Relaxed structures: amorphous SiO2/HfO2 with an oxide layer of 75% C and 25% Sc

Each slab has the added oxide between SiO2 below and HfO2 above. Learned potentials melted, quenched and relaxed it. DFT then relaxed only its middle, for up to 12 steps.

A slab (C6Hf24O111Sc2Si24), relaxed in r2SCAN:
167
Lattice="10.5 0 0 0 10.5 0 0 0 30" pbc="T T F"
O 5.078 5.465 5.313
O 4.267 8.167 5.26
O 4.216 2.88 5.388
O 3.462 0.288 5.503
O 9.48 2.924 5.7
O 1.594 2.156 5.782
O 6.843 3.628 5.752
Si 5.203 6.975 5.939
O 1.657 8.867 5.899
Si 5.261 3.991 6.013
O 6.788 7.422 6.041
Si 3.259 9.254 6.01
O 10.28 0.239 6.135
Si 3.172 1.799 6.059
O 8.656 5.58 6.223
Si 0.085 1.847 6.331
Si 8.335 3.964 6.327
O 9.494 8.159 6.271
Si 0.212 9.227 6.622
Si 8.275 7.118 6.703
O 4.516 6.729 7.379
O 4.916 3.97 7.626
O 3.715 9.208 7.581
O 3.427 1.845 7.67
O 0.013 2.103 7.933
O 8.313 3.641 7.907
O 0.502 9.185 8.241
O 8.092 7.309 8.323
Si 3.869 7.798 8.378
Si 4.4 2.756 8.599
Si 9.313 2.744 8.801
O 2.362 7.375 8.806
O 5.733 1.923 8.994
O 8.385 1.488 9.275
Si 1.004 8.064 9.328
O 10.385 6.892 9.464
O 4.877 7.97 9.595
Si 8.797 7.05 9.733
O 3.529 3.205 9.883
Si 6.928 1.465 9.97
O 9.924 3.608 10.049
O 8.14 5.768 10.475
O 6.557 10.476 10.49
O 8.551 8.314 10.731
O 1.287 8.612 10.845
Si 4.846 7.356 11.074
O 5.64 5.969 11.188
O 7.054 2.424 11.253
Si 3 2.832 11.386
O 2.865 1.19 11.547
O 3.34 7.097 11.515
O 1.494 3.424 11.648
Si 10.43 3.828 11.594
Si 7.135 5.762 11.757
O 5.469 8.525 11.974
Si 6.218 9.942 11.964
Si 2.215 8.093 12.085
O 10.314 5.354 12.25
Si 8.357 8.283 12.349
O 4.105 3.31 12.447
O 9.403 2.914 12.497
Si 7.766 2.943 12.62
O 5.141 0.426 12.682
O 7.295 4.493 12.684
O 7.46 6.999 12.742
Si 3.455 0.374 12.824
O 2.851 9.381 12.829
O 7.615 9.667 12.774
O 9.745 7.959 13.07
O 1.541 7.14 13.2
Si 0.05 6.562 13.324
O 0.336 0.397 13.67
O 7.057 2.242 13.861
Sc 5.015 2.405 13.889
O 3.392 1.132 14.224
C 0.658 0.408 14.769
O 10.219 5.973 14.829
O 4.323 3.575 15.453
O 2.71 7.99 15.709
O 0.942 0.404 15.911
O 2.164 3.141 15.953
O 6.576 5.357 15.959
C 9.978 6.695 15.964
O 10.016 7.91 15.988
C 3.409 3.068 16.157
C 3.368 8.688 16.337
O 6.693 1.422 16.456
C 7.772 1.817 16.546
C 5.576 5.63 16.454
O 8.866 2.213 16.699
O 9.71 5.915 16.977
O 4.569 5.973 16.957
O 4.045 9.424 16.96
O 3.748 2.335 17.213
Sc 1.67 1.804 17.524
O 0.773 3.233 18.572
O 0.258 0.634 18.768
O 2.841 0.747 18.922
O 5.633 4.221 18.903
O 0.218 7.803 18.928
O 8.223 7.785 18.928
O 5.395 0.672 19.011
O 8.261 0.675 19.033
O 8.572 4.168 19.042
Hf 9.454 6.135 18.989
O 3.004 7.668 19.003
O 5.474 7.717 18.978
O 3.142 4.244 19.071
Hf 9.534 2.349 19.331
Hf 4.394 2.509 19.274
Hf 4.323 9.415 19.336
Hf 9.534 9.438 19.335
Hf 4.329 5.948 19.363
O 0.529 5.721 20.24
Hf 1.67 4.048 20.414
Hf 7.003 4.218 20.446
Hf 1.619 7.617 20.42
Hf 1.6 0.653 20.529
Hf 6.842 0.697 20.498
Hf 6.885 7.689 20.485
O 5.804 2.488 20.729
O 5.758 5.927 20.774
O 5.74 9.434 20.789
O 0.471 9.453 20.76
O 0.418 2.358 20.853
O 3.049 2.392 20.9
O 8.266 2.43 20.95
O 8.284 6.005 20.851
O 8.278 9.417 20.94
O 3.014 9.463 20.904
O 2.99 5.957 20.952
O 1.874 0.683 22.599
O 7.124 0.68 22.6
O 1.874 4.181 22.601
O 7.121 4.182 22.601
O 1.874 7.682 22.599
O 7.124 7.678 22.599
O 4.401 0.682 22.8
O 9.654 0.679 22.799
O 4.402 4.185 22.799
O 9.652 4.177 22.8
O 4.402 7.683 22.797
O 9.652 7.68 22.797
Hf 3.291 2.433 23.084
Hf 8.541 2.428 23.085
Hf 3.29 5.934 23.084
Hf 8.541 5.929 23.084
Hf 3.291 9.431 23.084
Hf 8.542 9.43 23.084
Hf 0.63 0.678 24.187
Hf 5.877 0.681 24.186
Hf 0.627 4.177 24.187
Hf 5.876 4.182 24.188
Hf 0.626 7.678 24.186
Hf 5.879 7.681 24.186
O 1.925 2.429 24.557
O 4.731 2.434 24.612
O 7.172 2.43 24.556
O 9.984 2.427 24.612
O 1.925 5.932 24.558
O 4.734 5.934 24.611
O 7.176 5.933 24.558
O 9.985 5.928 24.609
O 1.925 9.43 24.557
O 4.733 9.431 24.611
O 7.174 9.433 24.556
O 9.984 9.428 24.611

A slab (C6Hf24O111Sc2Si24), relaxed in r2SCAN:
167
Lattice="10.5 0 0 0 10.5 0 0 0 30" pbc="T T F"
O 6.141 0.869 5.249
O 5.346 5.989 5.427
O 4.824 8.987 5.37
O 8.602 1.873 5.536
O 6.362 3.542 5.476
O 3.577 0.885 5.869
Si 7.016 2.098 5.876
Si 4.957 0.007 5.977
O 0.947 1.643 6.01
O 10.083 3.88 5.999
Si 5.143 7.518 6.037
O 1.465 5.712 6.103
O 9.335 6.486 6.06
Si 9.977 2.309 6.345
Si 5.979 4.816 6.405
O 6.708 7.78 6.517
Si 10.425 5.354 6.555
Si 2.174 0.802 6.69
O 1.809 9.721 6.662
Si 7.979 6.825 6.935
O 3.753 7.246 6.9
O 7.331 5.355 7.125
Si 2.366 6.455 7.254
O 6.782 2.084 7.489
O 5.356 10.391 7.575
O 5.014 4.557 7.686
O 1.222 7.476 7.799
O 9.706 1.882 7.891
Si 1.21 9.049 8.009
O 10.347 5.186 8.171
Si 6.513 0.741 8.346
O 2.41 1.189 8.286
O 8.545 7.534 8.255
O 10.334 9.829 8.284
O 2.702 5.34 8.381
O 7.905 10.429 8.364
Si 9.359 0.531 8.726
Si 4.13 4.897 9.002
O 2.151 9.289 9.297
Si 2.494 0.319 9.668
O 6.41 7.811 9.669
O 6.215 1.246 9.833
Si 10.209 5.389 9.762
Si 7.999 7.307 9.781
O 4.08 3.535 9.893
O 4.593 6.067 9.995
O 8.654 5.835 10.105
O 3.923 0.22 10.344
O 9.436 0.843 10.321
O 0.204 3.982 10.41
O 0.63 6.527 10.516
O 1.47 0.875 10.759
Si 5.268 0.727 11.017
O 8.077 8.138 11.247
Si 6.421 8.373 11.232
Si 0.043 0.915 11.514
Si 4.04 3.346 11.517
Si 4.402 6.21 11.602
O 5.982 9.89 11.647
Si 0.903 3.63 11.843
O 4.9 2.016 11.95
O 2.473 3.203 11.879
O 2.891 6.664 11.949
Si 1.273 6.508 12.026
O 5.479 7.339 12.082
O 4.648 4.701 12.196
O 0.066 2.329 12.355
O 10.341 10.161 12.519
O 0.867 5.043 12.672
O 0.693 7.682 12.951
Si 0.545 9.166 13.603
O 7.762 0.843 13.729
O 2.077 9.875 13.755
C 7.459 10.408 14.34
O 5.21 6.07 14.6
C 2.869 9.614 14.792
O 9.307 5.69 14.886
O 10.303 9.117 15.016
O 7.134 9.481 14.964
O 3.02 8.383 15.158
O 3.342 0.069 15.493
O 3.502 3.504 15.691
C 4.999 6.34 15.695
C 8.863 6.287 15.758
C 2.487 3.144 16.109
O 7.083 4.007 16.08
C 7.592 2.997 16.317
O 8.104 1.98 16.541
O 1.454 2.799 16.521
O 8.414 6.886 16.657
O 4.798 6.624 16.81
Sc 10.305 9.108 17.047
Sc 2.785 9.152 17.172
O 1.307 7.75 17.305
O 1.223 10.446 17.311
O 9.407 10.327 18.443
O 3.308 0.06 18.722
O 10.044 5.327 18.743
O 3.099 2.553 18.847
O 6.569 5.326 18.808
O 3.028 5.469 18.825
O 3.411 8.02 18.789
O 6.494 0.09 18.86
Hf 1.413 1.3 18.881
O 10.1 2.349 18.909
O 6.535 2.569 18.862
O 6.573 7.795 18.918
O 9.844 7.836 18.853
Hf 1.23 6.55 19.018
Hf 8.222 1.253 19.208
Hf 4.858 6.503 19.207
Hf 8.268 6.481 19.221
Hf 4.862 1.291 19.302
Hf 10.106 3.868 20.325
Hf 2.997 3.975 20.348
Hf 9.96 9.201 20.329
O 1.24 10.32 20.261
Hf 6.567 3.944 20.362
Hf 3.099 9.212 20.382
Hf 6.549 9.176 20.373
O 8.34 5.045 20.623
O 1.267 5.053 20.57
O 4.801 5.053 20.609
O 1.343 7.806 20.678
O 4.805 10.339 20.739
O 8.299 10.361 20.697
O 1.356 2.533 20.781
O 8.301 2.546 20.809
O 4.809 7.777 20.845
O 8.297 7.782 20.839
O 4.821 2.557 20.851
O 3.056 3.686 22.487
O 6.564 3.683 22.486
O 10.062 3.683 22.489
O 3.056 8.935 22.484
O 6.564 8.933 22.482
O 10.061 8.933 22.484
O 3.064 1.16 22.678
O 6.565 1.158 22.68
O 10.065 1.157 22.679
O 3.063 6.409 22.679
O 6.566 6.407 22.674
O 10.066 6.405 22.68
Hf 1.314 2.277 22.972
Hf 4.815 2.275 22.97
Hf 8.316 2.275 22.972
Hf 1.314 7.526 22.97
Hf 4.816 7.525 22.965
Hf 8.316 7.524 22.967
Hf 3.064 4.943 24.07
Hf 6.566 4.941 24.067
Hf 10.065 4.94 24.073
Hf 3.063 10.192 24.068
Hf 6.565 10.188 24.067
Hf 10.064 10.188 24.069
O 1.313 3.65 24.444
O 8.315 3.648 24.442
O 4.813 3.651 24.438
O 1.312 8.899 24.44
O 4.814 8.899 24.433
O 8.314 8.896 24.436
O 1.315 0.841 24.498
O 4.814 0.839 24.497
O 8.315 0.838 24.498
O 1.317 6.092 24.5
O 4.817 6.091 24.494
O 8.313 6.09 24.496

A slab (C6Hf24O111Sc2Si24), relaxed in r2SCAN:
167
Lattice="10.5 0 0 0 10.5 0 0 0 30" pbc="T T F"
O 1.266 4.502 5.259
O 9.204 5.132 5.436
O 0.423 7.21 5.367
O 2.024 1.841 5.584
O 6.231 4.824 5.624
O 7.524 7.031 5.692
O 1.295 9.807 5.652
Si 0.225 5.643 5.823
O 9.134 9.117 5.807
O 6.347 9.361 5.774
O 3.734 3.728 5.968
Si 7.704 5.474 6.03
Si 2.143 3.384 6.088
Si 0.193 8.676 6.092
O 3.873 10.435 6.176
Si 2.305 0.413 6.318
Si 7.675 8.526 6.254
Si 4.957 4.532 6.652
Si 5.14 9.681 6.849
O 4.251 5.845 7.291
O 0.579 5.734 7.417
O 1.551 3.405 7.63
O 7.866 5.01 7.579
O 4.654 8.32 7.588
O 0.396 8.59 7.684
O 2.048 0.667 7.901
O 5.615 3.677 7.869
O 7.579 8.41 7.88
O 5.914 10.472 8.051
O 7.849 2.363 8.318
Si 7.139 3.821 8.398
Si 4.088 7.032 8.378
Si 1.022 4.642 8.542
O 2.556 7.418 8.728
O 10.288 1.301 8.782
Si 7.001 9.549 8.874
Si 1.189 8.236 9.032
Si 1.199 0.666 9.261
Si 8.767 1.432 9.275
O 8.256 10.424 9.288
O 10.229 4.637 9.548
O 2.241 4.905 9.605
O 4.932 6.632 9.703
O 1.308 9.639 9.825
O 0.178 7.297 9.867
O 7.172 4.21 9.95
O 6.272 9.074 10.225
O 1.685 1.586 10.49
Si 10.177 5.952 10.575
O 8.69 1.928 10.787
O 8.657 6.121 11.073
Si 2.226 4.995 11.246
Si 7.579 4.924 11.325
Si 4.955 6.424 11.322
O 0.8 5.633 11.711
O 3.508 5.834 11.724
Si 5.644 9.28 11.698
O 4.324 10.227 11.795
O 6.164 5.486 11.865
Si 1.611 2.144 12.007
O 2.338 3.577 11.967
O 5.151 7.805 12.116
Si 8.962 2.421 12.279
O 8.345 3.929 12.358
O 0.069 2.293 12.547
O 6.746 9.884 12.724
O 2.542 1.278 12.997
O 1.941 8.075 13.125
Si 3.966 0.524 13.192
O 8.09 1.565 13.329
O 5.312 1.477 13.405
Si 6.749 0.717 13.679
C 2.726 7.51 13.758
O 3.527 6.923 14.368
O 3.844 10.076 14.478
O 6.833 0.343 15.237
O 3.832 4.026 15.309
C 4.732 4.735 15.389
O 5.67 5.434 15.457
O 9.828 4.163 15.668
C 8.73 3.794 15.785
O 7.805 6.914 15.79
O 7.636 3.423 15.907
O 9.757 7.972 16.231
O 2.083 8.302 16.175
Sc 3.516 9.551 16.311
C 8.596 7.637 16.475
O 3.059 1.348 16.573
O 0.27 0.043 16.756
O 5.451 8.943 16.848
C 2.285 2.121 16.974
Hf 6.779 0.089 17.171
Hf 6.066 7.029 17.18
O 1.533 2.918 17.331
O 8.734 0.74 17.401
O 4.29 6.4 17.538
C 9.832 0.12 17.577
O 7.989 8.055 17.641
Hf 0.964 8.549 17.686
O 6.045 1.652 18.047
O 2.508 9.747 18.366
O 6.908 5.305 18.602
O 10.187 7.184 18.742
O 9.982 9.931 18.693
O 2.07 7.261 18.963
O 9.575 4.796 19.075
O 6.575 10.017 19.163
Hf 0.96 5.584 19.263
Hf 8.35 6.664 19.34
O 6.041 7.406 19.271
O 2.856 4.773 19.35
Hf 3.935 6.695 19.442
O 2.938 1.584 19.776
Hf 6.312 1.422 20.019
Hf 2.83 10.194 20.281
O 7.707 2.92 20.365
Hf 6.324 4.531 20.415
O 5.03 2.997 20.456
O 0.86 3.156 20.482
O 4.087 8.459 20.456
Hf 2.891 3.28 20.659
Hf 9.522 3.757 20.741
O 8.151 8.178 20.655
Hf 6.112 8.908 20.674
Sc 9.514 9.712 20.696
O 4.861 0.276 21.044
O 4.722 5.629 21.036
O 7.955 0.385 21.102
O 8.076 5.467 21.076
O 0.769 5.719 21.119
O 0.98 10.437 21.051
O 2.789 4.31 22.709
O 6.293 4.301 22.712
O 9.789 4.305 22.709
O 2.784 9.556 22.709
O 6.29 9.552 22.714
O 9.78 9.555 22.712
O 2.789 1.58 22.91
O 6.29 1.577 22.917
O 9.787 1.58 22.913
O 2.787 6.832 22.895
O 6.286 6.826 22.902
O 9.784 6.83 22.899
Hf 1.036 0.466 23.198
Hf 4.537 0.466 23.205
Hf 8.038 0.463 23.206
Hf 1.036 5.715 23.187
Hf 4.535 5.713 23.192
Hf 8.036 5.711 23.192
Hf 6.291 3.048 24.299
Hf 2.789 3.052 24.295
Hf 9.791 3.051 24.297
Hf 2.785 8.296 24.288
Hf 6.287 8.293 24.293
Hf 9.785 8.294 24.291
O 1.04 1.9 24.726
O 4.538 1.9 24.731
O 8.04 1.898 24.733
O 1.038 4.34 24.66
O 4.536 4.339 24.664
O 8.041 4.338 24.667
O 1.037 7.144 24.715
O 4.534 7.144 24.718
O 8.036 7.142 24.719
O 1.032 9.585 24.663
O 4.532 9.584 24.667
O 8.035 9.582 24.672

A slab (C6Hf24O111Sc2Si24), relaxed in r2SCAN:
167
Lattice="10.5 0 0 0 10.5 0 0 0 30" pbc="T T F"
O 4.432 2.27 5.246
O 1.666 3.479 5.363
O 6.175 0.134 5.532
O 9.395 3.806 5.59
O 7.003 2.709 5.664
O 8.606 9.774 5.915
Si 5.783 1.675 5.973
Si 3.135 2.977 5.979
O 7.207 5.324 6.206
O 6.801 7.912 6.188
O 0.163 8.031 6.238
Si 0.353 3.848 6.314
Si 7.929 3.869 6.317
Si 7.053 9.508 6.358
O 0.58 0.2 6.472
O 3.737 4.37 6.544
O 2.503 6.864 6.691
Si 10.016 9.482 6.655
O 0.433 5.36 6.931
O 2.725 1.775 6.985
Si 6.63 6.561 7.093
Si 0.928 6.899 7.144
Si 3.577 5.791 7.29
O 5.041 6.431 7.382
Si 1.262 1.297 7.474
O 0.365 2.667 7.461
O 5.627 1.62 7.608
O 8.175 3.65 7.903
O 6.676 9.743 7.931
O 9.646 9.429 8.223
O 7.392 6.573 8.538
Si 6.426 0.661 8.665
O 2.892 5.455 8.722
O 0.65 7.372 8.699
O 1.536 0.612 8.903
O 7.923 1.244 8.928
Si 8.22 2.788 9.226
Si 10.313 8.586 9.426
O 9.28 5.434 9.77
Si 8.255 6.651 9.876
O 9.654 2.863 9.972
O 5.756 0.631 10.135
O 7.076 3.51 10.151
O 9.052 8.002 10.185
Si 2.395 5.127 10.298
O 3.134 9.198 10.261
Si 1.944 10.37 10.279
O 0.624 9.445 10.542
Si 9.843 4.284 10.734
O 0.905 4.64 10.8
O 3.179 3.784 10.904
O 4.911 6.982 10.901
O 2.459 6.622 10.99
O 7.422 6.551 11.207
Si 3.523 7.843 11.153
O 2.169 1.144 11.264
Si 5.824 1.003 11.733
Si 3.015 2.43 11.849
Si 7.224 3.648 11.772
Si 6.04 6.382 11.946
O 8.802 4.127 12.022
O 4.481 1.806 12.075
O 6.979 2.076 12.226
O 6.126 4.764 12.309
O 5.899 10.074 12.5
O 3.7 8.486 12.645
O 5.992 7.414 13.201
Si 5.174 8.838 13.309
O 2.481 2.765 13.379
O 9.893 8.634 13.437
O 10.492 0.387 13.507
C 10.2 9.757 13.474
O 2.706 5.578 13.571
C 1.866 5.961 14.271
O 4.818 3.152 14.556
Si 3.374 2.38 14.703
O 7.824 0.264 14.831
O 9.312 3.785 14.761
O 5.026 9.235 14.841
O 3.264 0.83 15.009
O 1.026 6.334 14.983
C 9.694 2.977 15.48
O 4.771 5.827 15.504
O 1.592 9.139 15.607
C 7.149 0.179 15.746
Sc 3.599 9.765 16.053
O 10.103 2.156 16.215
C 4.915 6.905 16.16
O 3.138 3.054 16.3
Hf 5.075 3.933 16.339
O 6.748 2.961 16.52
O 6.097 7.322 16.456
O 3.866 7.537 16.61
O 6.502 0.151 16.736
C 1.06 8.792 16.682
O 10.354 8.372 16.805
O 1.805 8.861 17.8
O 4.011 0.283 17.899
O 5.13 5.461 18.116
O 1.286 0.906 18.223
Hf 2.937 2.167 18.243
O 1.257 3.464 18.169
O 8.457 5.984 18.203
O 8.595 0.846 18.251
Hf 6.95 2.17 18.298
O 4.92 2.855 18.286
O 8.582 3.363 18.259
O 1.308 6.326 18.413
Hf 6.626 7.017 18.409
Hf 10.214 2.221 18.634
Hf 9.978 7.288 18.552
Sc 3.17 7.338 18.659
O 8.03 8.447 18.734
O 5.193 8.271 19.001
Hf 1.416 4.781 19.745
Hf 1.433 10.065 19.733
Hf 4.646 10.057 19.685
O 3.084 3.522 19.837
Hf 4.91 4.438 19.825
Hf 8.444 4.674 19.812
O 10.275 8.877 19.762
Hf 8.505 10.07 19.754
O 6.563 0.502 19.965
O 6.735 3.427 19.956
O 2.981 8.824 20.014
O 3.091 0.909 20.22
O 10.201 3.582 20.158
O 3.233 5.998 20.202
O 6.656 6.019 20.227
O 10.173 0.867 20.265
O 10.053 6.111 20.268
O 1.382 4.918 21.89
O 4.881 4.92 21.888
O 8.391 4.919 21.89
O 1.383 10.168 21.889
O 4.885 10.172 21.889
O 8.391 10.168 21.89
O 1.383 2.196 22.085
O 4.879 2.199 22.082
O 8.38 2.196 22.087
O 1.379 7.446 22.089
O 4.879 7.448 22.086
O 8.377 7.445 22.088
Hf 3.131 1.085 22.373
Hf 6.629 1.086 22.374
Hf 10.131 1.083 22.373
Hf 3.128 6.335 22.375
Hf 6.627 6.335 22.376
Hf 10.128 6.333 22.376
Hf 1.382 3.67 23.474
Hf 4.88 3.67 23.473
Hf 8.383 3.67 23.474
Hf 1.38 8.92 23.475
Hf 4.88 8.921 23.474
Hf 8.38 8.919 23.475
O 3.13 4.966 23.847
O 6.631 4.964 23.845
O 10.133 4.964 23.849
O 3.13 10.215 23.846
O 6.632 10.215 23.844
O 10.132 10.213 23.847
O 3.132 2.524 23.899
O 6.628 2.525 23.898
O 10.132 2.523 23.897
O 3.131 7.775 23.9
O 6.626 7.774 23.902
O 10.127 7.773 23.899

A slab (C6Hf24O111Sc2Si24), relaxed in r2SCAN:
167
Lattice="10.5 0 0 0 10.5 0 0 0 30" pbc="T T F"
O 7.487 4.775 5.231
O 4.785 4.361 5.34
O 6.222 2.207 5.503
O 2.153 3.563 5.7
O 9.976 4.324 5.664
O 9.567 6.902 5.696
Si 6.265 3.812 5.789
O 1.538 8.068 5.916
O 0.274 1.742 5.989
Si 8.825 5.439 5.993
O 9.984 9.557 6.085
O 6.051 10.086 6.063
O 8.296 1.01 6.156
Si 0.625 3.317 6.234
Si 3.409 4.463 6.223
O 2.889 5.972 6.245
O 4.306 8.141 6.32
Si 10.488 8.053 6.434
Si 6.728 1.001 6.487
Si 9.77 0.587 6.577
Si 2.859 7.511 6.684
Si 5.507 8.925 7.066
O 6.395 3.799 7.409
O 8.242 5.737 7.48
O 6.797 7.999 7.504
O 0.604 3.731 7.788
O 3.838 4.085 7.757
O 6.477 1.127 8.114
O 0.049 7.833 8.085
O 9.853 0.628 8.184
Si 7.15 6.618 8.297
O 2.609 7.785 8.268
Si 5.287 4.387 8.419
O 4.895 9.647 8.384
O 5.663 5.964 8.485
Si 1.279 8.191 9.061
Si 5.699 0.272 9.342
Si 0.858 3.361 9.376
O 1.281 9.758 9.437
Si 0.248 0.487 9.49
O 1.231 1.783 9.522
O 5.575 3.667 9.846
O 7.505 7.064 9.807
O 1.971 4.275 10.133
O 10.054 3.502 10.343
O 4.422 0.306 10.426
O 6.975 0.424 10.386
O 4.149 5.757 10.431
O 1.17 7.361 10.42
O 9.651 0.26 10.658
Si 5.223 4.667 11.082
Si 2.945 4.963 11.216
Si 8.252 0.652 11.397
Si 7.388 6.73 11.39
O 6.518 5.37 11.689
O 8.923 6.388 11.682
Si 3.784 10.173 11.803
Si 10 3.059 11.922
Si 1.774 7.518 11.906
O 2.843 8.775 11.909
O 8.633 2.149 12.023
O 4.037 3.973 11.992
O 2.754 0.953 12.256
O 0.885 2.188 12.315
O 2.36 6.036 12.258
O 6.749 7.903 12.304
C 1.416 0.962 12.481
O 7.868 10.168 12.62
O 5.08 9.908 12.743
O 10.154 4.427 12.815
O 0.802 10.476 12.799
O 0.457 7.395 12.903
Si 9.794 6.034 12.986
Si 6.56 9.31 13.166
O 9.097 6.531 14.304
Sc 9.673 8.502 14.403
O 6.732 9.221 14.751
O 9.636 10.334 14.893
O 5.738 6.332 15.131
O 3.326 9.947 15.143
O 6.653 1.585 15.172
C 2.365 9.322 15.246
O 1.421 8.627 15.299
C 7.228 2.561 15.497
O 7.777 3.54 15.774
C 5.598 7.18 15.893
O 2.168 3.98 16.296
C 2.523 5.075 16.374
O 2.867 6.191 16.363
O 9.465 8.274 16.419
O 5.388 8.012 16.695
Hf 6.475 10.147 16.8
Hf 9.917 10.308 16.806
O 8.268 6.458 16.977
O 1.17 0.499 17.105
O 4.965 0.593 17.284
O 8.211 0.715 17.252
C 9.157 7.272 17.267
O 9.753 7.252 18.389
O 6.761 9.644 18.73
O 9.64 4.516 18.839
O 3.423 4.772 18.854
O 9.979 9.806 18.88
O 6.594 4.515 18.994
O 6.568 7.075 18.989
O 3.07 9.798 19.022
Hf 1.384 0.55 19.09
O 6.536 1.662 19.216
Hf 8.194 5.817 19.234
O 2.781 1.924 19.317
Sc 4.997 5.813 19.326
Hf 4.641 0.797 19.359
O 10.291 1.79 19.423
Hf 8.346 0.787 19.474
Hf 3.137 3.648 20.411
O 1.304 7.504 20.389
Hf 6.542 8.477 20.421
Hf 9.965 3.522 20.459
O 4.605 7.484 20.463
Hf 10.105 8.502 20.511
Hf 6.53 3.251 20.559
O 8.423 7.407 20.632
Hf 2.954 8.562 20.596
O 4.724 2.288 20.742
O 8.309 2.245 20.848
O 4.928 9.995 20.911
O 1.29 4.299 20.958
O 4.869 4.76 21.032
O 8.265 4.756 21.017
O 8.26 9.94 20.955
O 1.241 10.046 20.961
O 3.052 3.556 22.641
O 6.554 3.552 22.639
O 10.049 3.554 22.638
O 3.056 8.805 22.645
O 6.55 8.804 22.638
O 10.051 8.803 22.641
O 3.052 0.833 22.837
O 6.55 0.832 22.837
O 10.051 0.83 22.835
O 3.053 6.083 22.835
O 6.552 6.081 22.833
O 10.052 6.082 22.835
Hf 1.301 4.971 23.123
Hf 4.802 4.969 23.121
Hf 8.301 4.969 23.122
Hf 1.302 10.22 23.126
Hf 4.801 10.218 23.127
Hf 8.3 10.219 23.123
Hf 3.052 2.306 24.225
Hf 6.551 2.306 24.226
Hf 10.05 2.307 24.223
Hf 3.054 7.554 24.227
Hf 6.552 7.555 24.223
Hf 10.052 7.555 24.226
O 1.301 1.161 24.65
O 8.302 1.161 24.648
O 1.299 3.602 24.596
O 4.803 3.601 24.597
O 8.302 3.603 24.599
O 1.303 6.41 24.649
O 4.803 6.408 24.648
O 8.302 6.41 24.647
O 1.301 8.851 24.601
O 4.805 8.851 24.603
O 8.299 8.852 24.598
O 4.8 1.159 24.652
